Relaxed structures from a DFT study of H2O2 adsorbed on fluorinated wurtzite ZnO(10-10), with 11.9 F per nm²

They can include metastable forms and reference structures, such as a clean host or a free molecule. Learned potentials proposed many of the starting structures, and made any amorphous part.

A slab (F32H2O50Zn64), relaxed in r2SCAN+rVV10 with the first 72 atoms held:
148
Lattice="12.9027 0 0 0 10.3924 0 0 0 30" pbc="T T F"
F 0.228 5.084 5
F 6.679 5.086 5.002
F 0.231 10.291 5
F 6.679 10.28 5.001
F 3.348 4.795 5.56
F 9.8 4.792 5.567
F 3.35 9.99 5.565
F 9.803 9.985 5.575
Zn 5.143 0.086 6.165
Zn 11.598 0.092 6.163
Zn 5.142 5.278 6.165
Zn 11.596 5.282 6.166
Zn 1.609 5.006 6.352
Zn 8.059 5.004 6.354
Zn 1.609 10.204 6.354
Zn 8.057 10.197 6.355
O 4.894 1.881 6.752
O 11.345 1.885 6.753
O 4.891 7.072 6.755
O 11.343 7.074 6.755
F 1.657 1.815 6.924
F 8.106 1.809 6.923
F 1.655 7.01 6.924
F 8.105 7.008 6.924
Zn 6.365 2.623 7.646
Zn 12.816 2.628 7.646
O 0.067 4.546 7.565
O 6.515 4.541 7.564
Zn 6.362 7.818 7.645
Zn 12.815 7.821 7.645
O 0.065 9.74 7.562
O 6.511 9.736 7.564
Zn 3.394 2.386 7.68
Zn 9.843 2.387 7.68
Zn 3.392 7.582 7.68
Zn 9.842 7.583 7.68
F 2.96 4.326 7.984
F 9.396 4.321 7.989
F 2.952 9.521 7.987
F 9.393 9.515 7.994
Zn 0.012 5.168 9.414
Zn 6.463 5.165 9.413
Zn 0.011 10.362 9.412
Zn 6.462 10.361 9.413
O 0.015 1.943 9.505
O 6.466 1.941 9.506
O 0.015 7.141 9.506
O 6.466 7.138 9.506
O 3.229 1.921 9.574
O 9.68 1.92 9.573
O 3.228 7.118 9.574
O 9.68 7.115 9.574
Zn 3.212 5.186 9.766
Zn 9.664 5.185 9.766
Zn 3.213 10.382 9.767
Zn 9.664 10.382 9.767
Zn 1.595 2.583 10.441
Zn 4.875 2.57 10.447
Zn 8.046 2.583 10.441
Zn 11.327 2.569 10.447
Zn 1.595 7.781 10.441
Zn 4.876 7.765 10.447
Zn 8.047 7.78 10.441
Zn 11.326 7.766 10.447
O 1.552 4.545 10.519
O 4.884 4.542 10.481
O 8.002 4.544 10.52
O 11.336 4.541 10.481
O 1.551 9.742 10.519
O 4.884 9.737 10.481
O 8.002 9.741 10.52
O 11.336 9.738 10.481
O 1.548 1.961 12.311
O 4.899 1.954 12.347
O 7.993 1.966 12.317
O 11.347 1.96 12.342
Zn 4.921 5.175 12.347
Zn 11.367 5.186 12.338
O 1.553 7.164 12.311
O 7.994 7.153 12.314
O 11.351 7.157 12.337
Zn 4.904 10.369 12.348
Zn 11.362 10.378 12.338
Zn 1.562 5.202 12.366
Zn 8.004 5.188 12.385
O 4.902 7.15 12.351
Zn 1.563 10.389 12.373
Zn 8.009 10.389 12.379
Zn 3.216 2.589 13.045
Zn 9.666 2.616 13.035
Zn 9.664 7.794 13.043
Zn 3.224 7.794 13.053
O 3.233 4.531 13.178
O 9.696 4.551 13.18
O 3.228 9.735 13.204
O 9.691 9.736 13.174
O 0.013 4.559 13.342
O 0.007 9.749 13.337
O 6.451 9.745 13.339
Zn 0.014 2.588 13.421
Zn 6.466 2.569 13.444
O 6.451 4.545 13.375
Zn 0.014 7.779 13.424
Zn 6.473 7.772 13.46
F 3.005 1.752 14.847
F 9.429 1.757 14.816
F 2.943 6.951 14.837
F 9.502 6.963 14.834
Zn 3.355 5.021 15.044
Zn 9.892 5.02 15.07
Zn 3.377 10.156 15.098
Zn 9.879 10.195 15.057
Zn 12.804 0.046 15.19
Zn 12.815 5.241 15.201
Zn 6.41 5.279 15.236
Zn 6.345 10.335 15.229
O 6.491 1.893 15.3
O 0.074 1.962 15.266
O 0.044 7.16 15.274
O 6.553 7.194 15.313
F 8.165 4.323 15.715
F 8.154 9.668 15.795
F 1.665 4.423 15.886
F 1.639 9.646 15.895
O 4.831 4.49 16.026
O 11.337 4.485 16.07
O 4.828 9.672 16.099
O 11.325 9.701 16.07
Zn 8.074 2.401 16.416
Zn 1.613 2.424 16.469
Zn 5.108 2.645 16.55
Zn 1.543 7.651 16.498
Zn 8.036 7.67 16.55
Zn 11.536 7.899 16.649
Zn 11.584 2.692 16.657
Zn 5.149 7.956 16.895
F 3.356 2.25 17.277
F 9.784 2.202 17.262
H 4.967 5.411 17.252
F 9.775 7.377 17.289
F 3.239 7.466 17.309
F 6.692 2.913 17.747
O 6.804 5.669 17.654
F 0.227 2.516 17.819
F 0.147 7.729 17.84
F 6.812 8.454 17.802
O 5.425 6.068 17.896
H 6.837 4.771 18.047

A slab (F32H2O50Zn64), relaxed in r2SCAN+rVV10 with the first 72 atoms held:
148
Lattice="12.9027 0 0 0 10.3924 0 0 0 30" pbc="T T F"
F 0.228 5.084 5
F 6.679 5.086 5.002
F 0.231 10.291 5
F 6.679 10.28 5.001
F 3.348 4.795 5.56
F 9.8 4.792 5.567
F 3.35 9.99 5.565
F 9.803 9.985 5.575
Zn 5.143 0.086 6.165
Zn 11.598 0.092 6.163
Zn 5.142 5.278 6.165
Zn 11.596 5.282 6.166
Zn 1.609 5.006 6.352
Zn 8.059 5.004 6.354
Zn 1.609 10.204 6.354
Zn 8.057 10.197 6.355
O 4.894 1.881 6.752
O 11.345 1.885 6.753
O 4.891 7.072 6.755
O 11.343 7.074 6.755
F 1.657 1.815 6.924
F 8.106 1.809 6.923
F 1.655 7.01 6.924
F 8.105 7.008 6.924
Zn 6.365 2.623 7.646
Zn 12.816 2.628 7.646
O 0.067 4.546 7.565
O 6.515 4.541 7.564
Zn 6.362 7.818 7.645
Zn 12.815 7.821 7.645
O 0.065 9.74 7.562
O 6.511 9.736 7.564
Zn 3.394 2.386 7.68
Zn 9.843 2.387 7.68
Zn 3.392 7.582 7.68
Zn 9.842 7.583 7.68
F 2.96 4.326 7.984
F 9.396 4.321 7.989
F 2.952 9.521 7.987
F 9.393 9.515 7.994
Zn 0.012 5.168 9.414
Zn 6.463 5.165 9.413
Zn 0.011 10.362 9.412
Zn 6.462 10.361 9.413
O 0.015 1.943 9.505
O 6.466 1.941 9.506
O 0.015 7.141 9.506
O 6.466 7.138 9.506
O 3.229 1.921 9.574
O 9.68 1.92 9.573
O 3.228 7.118 9.574
O 9.68 7.115 9.574
Zn 3.212 5.186 9.766
Zn 9.664 5.185 9.766
Zn 3.213 10.382 9.767
Zn 9.664 10.382 9.767
Zn 1.595 2.583 10.441
Zn 4.875 2.57 10.447
Zn 8.046 2.583 10.441
Zn 11.327 2.569 10.447
Zn 1.595 7.781 10.441
Zn 4.876 7.765 10.447
Zn 8.047 7.78 10.441
Zn 11.326 7.766 10.447
O 1.552 4.545 10.519
O 4.884 4.542 10.481
O 8.002 4.544 10.52
O 11.336 4.541 10.481
O 1.551 9.742 10.519
O 4.884 9.737 10.481
O 8.002 9.741 10.52
O 11.336 9.738 10.481
O 1.542 1.966 12.317
O 4.895 1.96 12.342
O 8 1.96 12.311
O 11.35 1.954 12.347
Zn 4.915 5.186 12.338
Zn 11.372 5.175 12.348
O 1.543 7.153 12.313
O 4.9 7.157 12.337
O 8.004 7.163 12.312
Zn 4.911 10.378 12.337
Zn 11.355 10.369 12.349
Zn 1.554 5.188 12.384
Zn 8.012 5.202 12.366
O 11.354 7.15 12.35
Zn 1.558 10.389 12.379
Zn 8.014 10.389 12.373
Zn 3.215 2.616 13.035
Zn 9.668 2.588 13.045
Zn 3.213 7.793 13.043
Zn 9.675 7.793 13.053
O 9.684 4.531 13.177
O 3.245 4.551 13.181
O 3.24 9.736 13.174
O 9.68 9.735 13.204
O 6.464 4.558 13.342
O 0 9.745 13.339
O 6.458 9.749 13.338
Zn 0.015 2.569 13.444
Zn 6.465 2.588 13.421
O 0 4.545 13.373
Zn 6.465 7.779 13.424
Zn 0.022 7.771 13.46
F 2.979 1.757 14.816
F 9.457 1.752 14.847
F 3.05 6.963 14.833
F 9.396 6.951 14.837
Zn 9.806 5.021 15.043
Zn 3.44 5.02 15.071
Zn 3.428 10.195 15.057
Zn 9.829 10.155 15.099
Zn 6.353 0.046 15.19
Zn 6.363 5.241 15.201
Zn 12.862 5.278 15.235
Zn 12.796 10.334 15.228
O 0.039 1.891 15.299
O 6.526 1.962 15.266
O 0.102 7.192 15.312
O 6.495 7.16 15.274
F 1.713 4.321 15.713
F 1.703 9.669 15.795
F 8.116 4.423 15.887
F 8.09 9.646 15.895
O 11.282 4.489 16.023
O 4.885 4.484 16.07
O 4.874 9.701 16.07
O 11.28 9.67 16.099
Zn 1.623 2.4 16.416
Zn 8.064 2.424 16.47
Zn 11.559 2.644 16.549
Zn 1.585 7.671 16.548
Zn 7.993 7.651 16.499
Zn 5.084 7.899 16.65
Zn 5.133 2.692 16.657
Zn 11.6 7.955 16.896
H 11.417 5.411 17.247
F 3.332 2.201 17.262
F 9.807 2.251 17.277
F 3.323 7.377 17.288
F 9.688 7.468 17.311
F 0.24 2.912 17.745
O 0.351 5.669 17.656
F 6.677 2.515 17.819
F 6.597 7.729 17.841
F 0.361 8.454 17.802
O 11.873 6.067 17.893
H 0.382 4.77 18.048

A slab (F32H2O50Zn64), relaxed in r2SCAN+rVV10 with the first 72 atoms held:
148
Lattice="12.9027 0 0 0 10.3924 0 0 0 30" pbc="T T F"
F 0.228 5.084 5
F 6.679 5.086 5.002
F 0.231 10.291 5
F 6.679 10.28 5.001
F 3.348 4.795 5.56
F 9.8 4.792 5.567
F 3.35 9.99 5.565
F 9.803 9.985 5.575
Zn 5.143 0.086 6.165
Zn 11.598 0.092 6.163
Zn 5.142 5.278 6.165
Zn 11.596 5.282 6.166
Zn 1.609 5.006 6.352
Zn 8.059 5.004 6.354
Zn 1.609 10.204 6.354
Zn 8.057 10.197 6.355
O 4.894 1.881 6.752
O 11.345 1.885 6.753
O 4.891 7.072 6.755
O 11.343 7.074 6.755
F 1.657 1.815 6.924
F 8.106 1.809 6.923
F 1.655 7.01 6.924
F 8.105 7.008 6.924
Zn 6.365 2.623 7.646
Zn 12.816 2.628 7.646
O 0.067 4.546 7.565
O 6.515 4.541 7.564
Zn 6.362 7.818 7.645
Zn 12.815 7.821 7.645
O 0.065 9.74 7.562
O 6.511 9.736 7.564
Zn 3.394 2.386 7.68
Zn 9.843 2.387 7.68
Zn 3.392 7.582 7.68
Zn 9.842 7.583 7.68
F 2.96 4.326 7.984
F 9.396 4.321 7.989
F 2.952 9.521 7.987
F 9.393 9.515 7.994
Zn 0.012 5.168 9.414
Zn 6.463 5.165 9.413
Zn 0.011 10.362 9.412
Zn 6.462 10.361 9.413
O 0.015 1.943 9.505
O 6.466 1.941 9.506
O 0.015 7.141 9.506
O 6.466 7.138 9.506
O 3.229 1.921 9.574
O 9.68 1.92 9.573
O 3.228 7.118 9.574
O 9.68 7.115 9.574
Zn 3.212 5.186 9.766
Zn 9.664 5.185 9.766
Zn 3.213 10.382 9.767
Zn 9.664 10.382 9.767
Zn 1.595 2.583 10.441
Zn 4.875 2.57 10.447
Zn 8.046 2.583 10.441
Zn 11.327 2.569 10.447
Zn 1.595 7.781 10.441
Zn 4.876 7.765 10.447
Zn 8.047 7.78 10.441
Zn 11.326 7.766 10.447
O 1.552 4.545 10.519
O 4.884 4.542 10.481
O 8.002 4.544 10.52
O 11.336 4.541 10.481
O 1.551 9.742 10.519
O 4.884 9.737 10.481
O 8.002 9.741 10.52
O 11.336 9.738 10.481
O 11.345 1.948 12.347
O 1.545 1.958 12.312
O 4.896 1.962 12.344
O 7.998 1.973 12.314
Zn 4.912 5.182 12.337
Zn 11.355 5.176 12.348
O 1.541 7.163 12.321
O 4.897 7.155 12.34
O 8.003 7.158 12.31
Zn 4.916 10.381 12.337
Zn 8.003 0.01 12.363
Zn 1.561 5.198 12.375
Zn 8.019 5.195 12.373
O 11.352 7.153 12.353
Zn 1.56 10.384 12.382
Zn 11.368 10.36 12.357
Zn 3.211 2.599 13.043
Zn 3.216 7.809 13.033
Zn 9.67 7.804 13.046
Zn 9.671 2.594 13.054
O 3.24 4.54 13.181
O 9.682 4.534 13.204
O 3.249 9.745 13.183
O 9.667 9.742 13.164
O 0.006 4.524 13.32
O 6.459 4.557 13.34
O 6.459 9.754 13.345
Zn 0.013 2.552 13.443
Zn 6.464 2.588 13.427
Zn 6.469 7.782 13.419
O 0.014 9.759 13.365
Zn 0.012 7.792 13.453
F 2.974 1.758 14.836
F 9.416 6.946 14.833
F 3.02 6.95 14.822
F 9.409 1.754 14.852
Zn 3.437 4.991 15.062
Zn 9.832 4.983 15.095
Zn 3.431 10.208 15.071
Zn 9.796 10.2 15.059
Zn 6.361 0.045 15.201
Zn 12.817 5.14 15.188
Zn 6.356 5.246 15.191
Zn 12.814 0.056 15.274
O 0.061 1.982 15.319
O 6.511 1.965 15.277
O 0.083 7.067 15.29
O 6.514 7.163 15.269
F 1.708 9.521 15.732
F 1.709 4.439 15.807
F 8.098 4.449 15.892
O 11.286 9.537 15.877
F 8.101 9.616 15.902
O 4.883 4.498 16.078
O 11.3 4.498 16.075
O 4.877 9.7 16.081
Zn 1.634 7.59 16.406
Zn 1.608 2.459 16.505
Zn 8.031 2.456 16.488
Zn 8.061 7.613 16.474
Zn 11.542 7.786 16.535
Zn 5.13 7.9 16.65
Zn 5.118 2.7 16.659
Zn 11.597 2.714 16.724
F 3.341 2.194 17.283
F 9.744 2.319 17.306
F 9.796 7.348 17.275
F 3.332 7.407 17.272
O 0.365 0.332 17.666
F 0.232 8.075 17.746
F 6.643 2.528 17.841
F 0.333 3.121 17.806
F 6.671 7.718 17.822
H 0.278 9.763 17.891
O 11.998 0.864 18.129
H 12.319 1.429 18.852
